Relaxed surfaces of Sr3Al2Ge3O12 (Ia-3d)

Miller indices refer to the conventional cell with roughly a = 12.4 Å. A slab's termination, or an adsorbate's site, needn't be the most stable one. Unless it was free, the lattice is the bulk crystal's, which may come from another functional.

A (110) slab (16 Al, 24 Ge, 96 O and 24 Sr atoms), relaxed in r2SCAN with the first 88 atoms held:
160
Lattice="10.7519 0 0 -3.584 10.137 0 0 0 32.9578" pbc="T T F"
O 2.26 4.426 12.028
O -0.468 5.711 12.028
Al 1.792 2.534 12.089
Al 7.168 2.534 12.089
Al 0 7.603 12.089
Al 5.376 7.603 12.089
O 1.324 0.642 12.151
O 0.468 9.495 12.151
O 8.166 4.052 12.8
O 4.378 6.085 12.8
O 0.164 3.017 13.048
O 5.54 3.123 12.987
O 7.004 7.014 12.987
O 1.628 7.12 13.048
Sr 9.856 0.634 13.187
Ge -0.896 4.435 13.187
Ge 2.688 5.702 13.187
Sr 2.688 9.503 13.187
O 7.636 1.535 13.697
O 4.908 8.602 13.697
O 2.79 2.391 13.759
O -0.998 7.746 13.759
Sr 2.688 0 14.284
Ge 4.48 2.534 14.284
Sr 6.272 5.068 14.284
Ge -2.688 7.603 14.284
O 4.908 0.893 14.81
O -3.116 9.244 14.81
O -0.694 4.961 14.871
O 2.486 5.176 14.871
Ge 8.064 1.901 15.382
Sr 0.896 3.168 15.382
Sr 0.896 6.969 15.382
Ge 4.48 8.236 15.382
O 9.754 1.374 15.52
O 2.79 8.763 15.52
O 4.682 3.73 15.582
O 7.862 6.407 15.582
O 7.862 3.622 15.769
O 4.682 6.515 15.769
O 1.628 1.072 16.417
O 0.164 9.065 16.417
Al 0 0 16.479
Al 5.376 0 16.479
O 7.004 1.072 16.54
Al -1.792 5.068 16.479
Al 3.584 5.068 16.479
O 5.54 9.065 16.54
O 2.486 3.622 17.189
O -0.694 6.515 17.189
O 4.378 1.374 17.438
O -0.694 3.73 17.376
O 2.486 6.407 17.376
O -2.586 8.763 17.438
Ge 2.688 1.901 17.576
Sr 6.272 3.168 17.576
Sr 6.272 6.969 17.576
Ge -0.896 8.236 17.576
O 10.284 0.893 18.148
O 4.682 4.961 18.087
O 7.862 5.176 18.087
O 2.26 9.244 18.148
Sr 8.064 0 18.674
Ge -0.896 2.534 18.674
Sr 0.896 5.068 18.674
Ge 2.688 7.603 18.674
O 8.166 2.391 19.199
O 4.378 7.746 19.199
O 2.26 1.535 19.261
O -0.468 8.602 19.261
Sr 4.48 0.634 19.771
Ge 4.48 4.435 19.771
Ge 8.064 5.702 19.771
Sr -2.688 9.503 19.771
O 5.54 3.017 19.91
O 7.004 7.12 19.91
O 0.164 3.123 19.971
O 1.628 7.014 19.971
O 2.79 4.052 20.158
O -0.998 6.085 20.158
O 6.7 0.642 20.807
O 5.844 9.495 20.807
Al 1.792 2.534 20.868
Al 7.168 2.534 20.868
O 7.636 4.426 20.93
O 4.908 5.711 20.93
Al 0 7.603 20.868
Al 5.376 7.603 20.868
O 0.301 3.982 7.723
O 7.819 4.21 7.657
O 5.551 7.415 7.729
Sr 1.221 1.92 8.135
Al -1.277 4.581 8.12
O 6.329 1.876 8.215
O 5.159 4.493 8.56
O -1.15 6.233 8.629
O 9.684 1.504 8.676
Ge 6.676 3.495 8.714
Sr -0.619 8.377 8.657
Ge 5.07 6.252 8.829
O 3.005 9.156 8.88
Sr 5.593 9.399 9.06
Al 5.928 0.591 9.244
O 4.164 0.303 9.321
O 3.286 6.289 9.326
O -2.532 9.803 9.28
O -1.405 4.035 9.866
Sr 0.901 5.103 9.896
Ge 2.777 7.844 10.049
Ge 9.752 2.387 10.166
O 1.094 7.55 10.416
O 0.764 2.61 10.489
O 6.75 3.548 10.508
O 5.748 6.515 10.478
Sr 8.114 5.863 10.798
Ge 4.156 0.695 11.049
Sr 4.501 4.297 11.038
Ge -2.589 9.462 10.996
O 5.952 1.005 11.061
O 3.303 2.173 11.123
O -1.476 8.093 11.071
O 8.635 1.669 11.306
O 3.883 8.358 11.279
O 6.489 9.026 11.365
O 1.113 9.026 21.593
O 3.259 1.669 21.651
O -1.493 8.358 21.678
O 8.679 2.173 21.835
Ge 9.532 0.695 21.909
O 0.576 1.005 21.896
Sr -0.875 4.297 21.92
O 3.9 8.093 21.887
Ge 2.787 9.462 21.962
Sr 2.738 5.863 22.159
O 1.374 3.548 22.45
O 6.14 2.61 22.469
O 0.372 6.515 22.48
O 6.47 7.55 22.542
Ge 4.376 2.387 22.792
Ge -2.599 7.844 22.909
O 3.971 4.035 23.091
Sr 6.277 5.103 23.061
O 9.54 0.303 23.637
O -2.09 6.289 23.632
Al 0.552 0.591 23.714
O 2.844 9.803 23.678
Sr 0.217 9.399 23.898
Ge -0.306 6.252 24.129
O -2.371 9.156 24.078
Ge 1.3 3.495 24.244
O 4.308 1.504 24.282
O 4.226 6.233 24.329
Sr 4.757 8.377 24.3
O -0.217 4.493 24.398
O 0.953 1.876 24.743
Sr 6.597 1.92 24.823
Al 4.099 4.581 24.838
O 5.677 3.982 25.235
O 0.175 7.415 25.228
O 2.443 4.21 25.301

A (110) slab (16 Al, 24 Ge, 96 O and 24 Sr atoms), relaxed in r2SCAN with the first 96 atoms held:
160
Lattice="10.7519 0 0 -3.584 10.137 0 0 0 34.3784" pbc="T T F"
O 8.796 1.945 11.902
O 3.748 8.192 11.902
O 6.17 1.017 12.089
O 6.374 9.12 12.089
O 2.26 4.426 12.738
O -0.468 5.711 12.738
Al 1.792 2.534 12.8
Al 7.168 2.534 12.8
Al 0 7.603 12.8
Al 5.376 7.603 12.8
O 1.324 0.642 12.861
O 0.468 9.495 12.861
O 8.166 4.052 13.51
O 4.378 6.085 13.51
O 5.54 3.123 13.697
O 7.004 7.014 13.697
O 0.164 3.017 13.759
O 1.628 7.12 13.759
Sr 9.856 0.634 13.897
Ge -0.896 4.435 13.897
Ge 2.688 5.702 13.897
Sr 2.688 9.503 13.897
O 7.636 1.535 14.407
O 4.908 8.602 14.407
O 2.79 2.391 14.469
O -0.998 7.746 14.469
Sr 2.688 0 14.995
Ge 4.48 2.534 14.995
Sr 6.272 5.068 14.995
Ge -2.688 7.603 14.995
O 4.908 0.893 15.52
O -3.116 9.244 15.52
O -0.694 4.961 15.582
O 2.486 5.176 15.582
Ge 8.064 1.901 16.092
Sr 0.896 3.168 16.092
Sr 0.896 6.969 16.092
Ge 4.48 8.236 16.092
O 9.754 1.374 16.23
O 2.79 8.763 16.23
O 4.682 3.73 16.292
O 7.862 6.407 16.292
O 7.862 3.622 16.479
O 4.682 6.515 16.479
O 1.628 1.072 17.128
O 0.164 9.065 17.128
Al 0 0 17.189
Al 5.376 0 17.189
Al -1.792 5.068 17.189
Al 3.584 5.068 17.189
O 7.004 1.072 17.251
O 5.54 9.065 17.251
O 2.486 3.622 17.9
O -0.694 6.515 17.9
O 4.378 1.374 18.148
O -0.694 3.73 18.087
O 2.486 6.407 18.087
O -2.586 8.763 18.148
Ge 2.688 1.901 18.287
Sr 6.272 3.168 18.287
Sr 6.272 6.969 18.287
Ge -0.896 8.236 18.287
O 4.682 4.961 18.797
O 7.862 5.176 18.797
O 10.284 0.893 18.858
O 2.26 9.244 18.858
Sr 8.064 0 19.384
Ge -0.896 2.534 19.384
Sr 0.896 5.068 19.384
Ge 2.688 7.603 19.384
O 8.166 2.391 19.91
O 4.378 7.746 19.91
O 2.26 1.535 19.971
O -0.468 8.602 19.971
Sr 4.48 0.634 20.481
Ge 4.48 4.435 20.481
Ge 8.064 5.702 20.481
Sr -2.688 9.503 20.481
O 5.54 3.017 20.62
O 7.004 7.12 20.62
O 0.164 3.123 20.681
O 1.628 7.014 20.681
O 2.79 4.052 20.868
O -0.998 6.085 20.868
O 6.7 0.642 21.517
O 5.844 9.495 21.517
Al 1.792 2.534 21.579
Al 7.168 2.534 21.579
O 7.636 4.426 21.64
O 4.908 5.711 21.64
Al 0 7.603 21.579
Al 5.376 7.603 21.579
O 0.794 1.017 22.289
O 0.998 9.12 22.289
O 3.42 1.945 22.476
O -1.628 8.192 22.476
O 3.852 0.115 7.787
O 0.205 3.629 8.335
O 7.752 4.096 8.395
Al -1.31 4.468 8.674
O -0.777 6.108 8.714
Al 5.182 0.335 8.874
Sr 1.643 1.611 8.866
O 6.294 1.697 9.005
Sr -0.671 8.378 9.208
O 9.844 1.614 9.334
O 5.098 4.431 9.283
Ge 6.57 3.371 9.428
O 2.684 9.059 9.362
Ge 5.06 6.269 9.507
O 3.235 6.268 9.949
O -2.554 9.768 9.993
O 4.064 0.256 10.223
Sr 8.258 0.071 10.361
O -1.292 4.208 10.469
Sr 0.977 5.117 10.508
Ge 2.622 7.823 10.631
Ge -0.788 2.576 10.785
O 0.934 2.697 11.14
O 0.978 7.477 11.091
O 6.757 3.54 11.192
O 5.74 6.489 11.183
Sr 8.065 5.804 11.628
Ge -2.64 9.451 11.693
Ge 4.416 0.748 11.837
Sr 4.487 4.285 11.766
O -1.57 8.035 11.799
O 3.408 2.157 11.924
Ge 9.792 0.748 22.541
O 8.784 2.157 22.455
Sr -0.889 4.285 22.612
O 3.806 8.035 22.58
Ge 2.736 9.451 22.685
Sr 2.689 5.804 22.75
O 6.31 2.697 23.238
O 1.381 3.54 23.186
O 0.364 6.489 23.196
O 6.354 7.477 23.288
Ge 4.587 2.576 23.593
Ge -2.754 7.823 23.748
O 4.084 4.208 23.909
Sr 6.353 5.117 23.871
Sr 2.882 0.071 24.018
O 9.44 0.256 24.155
O -2.141 6.268 24.429
O 2.822 9.768 24.385
Ge -0.316 6.269 24.872
O 4.468 1.614 25.044
Ge 1.194 3.371 24.95
O -2.692 9.059 25.017
O -0.278 4.431 25.095
Sr 4.705 8.378 25.17
O 0.918 1.697 25.374
Al 10.558 0.335 25.504
Sr 7.019 1.611 25.512
Al 4.066 4.468 25.705
O 4.599 6.108 25.665
O 5.581 3.629 26.044
O 2.376 4.096 25.984
O 9.228 0.115 26.591

A (100) slab (16 Al, 24 Ge, 96 O and 24 Sr atoms), relaxed in r2SCAN with the first 68 atoms held:
160
Lattice="12.4152 0 0 0 12.4152 0 0 0 27.8152" pbc="T T F"
O 10.6 0.459 11.81
O 1.815 5.749 11.81
O 8.022 6.666 11.81
O 4.393 11.956 11.81
O 0.546 1.815 11.897
O 11.869 4.393 11.897
O 5.662 8.022 11.897
O 6.753 10.6 11.897
Al 0 0 12.356
Al 6.208 0 12.356
Sr 3.104 1.552 12.356
Ge 9.311 1.552 12.356
Ge 3.104 4.656 12.356
Sr 9.311 4.656 12.356
Al 0 6.208 12.356
Al 6.208 6.208 12.356
Sr 3.104 7.76 12.356
Ge 9.311 7.76 12.356
Ge 3.104 10.863 12.356
Sr 9.311 10.863 12.356
O 5.662 1.815 12.815
O 6.753 4.393 12.815
O 0.546 8.022 12.815
O 11.869 10.6 12.815
O 8.022 0.459 12.901
O 4.393 5.749 12.901
O 10.6 6.666 12.901
O 1.815 11.956 12.901
O 9.857 2.645 13.645
O 2.558 3.563 13.645
O 8.766 8.853 13.645
O 3.65 9.77 13.645
Sr 0 3.104 13.908
Ge 6.208 3.104 13.908
Ge 0 9.311 13.908
Sr 6.208 9.311 13.908
O 11.956 0.546 14.171
O 0.459 5.662 14.171
O 6.666 6.753 14.171
O 5.749 11.869 14.171
O 3.563 1.289 14.914
O 8.853 4.919 14.914
O 2.645 7.497 14.914
O 9.77 11.126 14.914
O 7.497 2.558 15.001
O 4.919 3.65 15.001
O 11.126 8.766 15.001
O 1.289 9.857 15.001
Sr 1.552 0 15.46
Ge 4.656 0 15.46
Sr 7.76 0 15.46
Ge 10.863 0 15.46
Al 3.104 3.104 15.46
Al 9.311 3.104 15.46
Ge 1.552 6.208 15.46
Sr 4.656 6.208 15.46
Ge 7.76 6.208 15.46
Sr 10.863 6.208 15.46
Al 3.104 9.311 15.46
Al 9.311 9.311 15.46
O 1.289 2.558 15.918
O 11.126 3.65 15.918
O 4.919 8.766 15.918
O 7.497 9.857 15.918
O 9.77 1.289 16.005
O 2.645 4.919 16.005
O 8.853 7.497 16.005
O 3.563 11.126 16.005
Sr 0 3.104 7.606
Ge 0 9.311 7.577
O 5.529 6.679 7.911
O 6.886 11.944 7.911
O 0.591 0.752 8.033
O 11.824 5.456 8.033
O 1.343 8.819 8.721
O 11.072 9.804 8.721
O 4.502 2.409 8.771
O 7.914 3.799 8.771
O 9.762 7.49 8.782
O 2.654 11.133 8.782
O 8.975 1.295 8.878
O 3.44 4.913 8.878
Sr 7.631 6.277 8.954
Sr 4.785 12.346 8.954
Sr 1.48 6.242 9.145
Sr 10.936 12.381 9.145
Ge 1.594 0.043 9.284
Ge 4.586 6.239 9.261
Ge 10.821 6.165 9.284
Ge 7.829 12.384 9.261
Al 9.297 3.001 9.512
Al 3.118 3.206 9.512
Al 9.328 9.191 9.477
Al 3.087 9.432 9.477
O 11.144 2.619 9.622
O 1.271 3.589 9.622
O 3.454 7.57 9.742
O 7.552 8.76 9.724
O 4.863 9.863 9.724
O 8.961 11.053 9.742
O 2.67 1.318 9.882
O 9.745 4.889 9.882
O 6.682 0.528 10.532
Sr 6.208 3.104 10.511
O 5.733 5.68 10.532
O 11.968 6.746 10.542
O 0.448 11.877 10.542
Ge 6.208 9.311 10.728
Ge 0 3.104 10.792
Sr 0 9.311 10.771
O 9.949 8.856 11.143
O 2.466 9.767 11.143
O 8.719 2.659 11.164
O 3.696 3.548 11.164
O 5.747 0.574 16.69
O 6.669 5.634 16.69
O 0.485 6.775 16.679
O 11.93 11.848 16.679
Sr 6.208 3.104 16.938
Ge 6.208 9.311 17.001
Ge 0 3.104 17.099
O 2.599 8.882 17.317
Sr 0 9.311 17.292
O 9.816 9.741 17.317
O 3.836 2.569 17.561
O 8.579 3.638 17.561
O 11.879 1.763 18.12
O 0.536 4.445 18.12
O 4.404 6.55 18.056
O 6.624 8.037 18.145
O 5.791 10.586 18.145
O 8.011 12.073 18.056
Al 6.186 6.226 18.307
Al 6.229 12.397 18.307
Al 0.339 6.24 18.387
Al 12.076 12.382 18.387
Ge 3.206 7.777 18.565
Ge 9.209 10.846 18.565
Sr 9.353 1.683 18.785
Sr 3.063 4.525 18.785
O 11.665 7.494 18.767
Sr 9.399 7.699 18.838
Sr 3.016 10.924 18.838
O 0.751 11.129 18.767
O 6.746 1.704 18.907
O 5.669 4.504 18.907
Ge 3.766 1.579 19.085
Ge 8.65 4.629 19.085
O 1.939 6.647 19.084
O 10.476 11.976 19.084
O 4.759 0.129 19.299
O 2.168 1.104 19.334
O 10.248 5.103 19.334
O 7.657 6.079 19.299
O 3.899 8.759 19.814
O 8.517 9.863 19.814
Ge 6.208 3.104 19.855
Sr 6.208 9.311 20.182
O 4.556 2.675 20.385
O 7.86 3.532 20.385
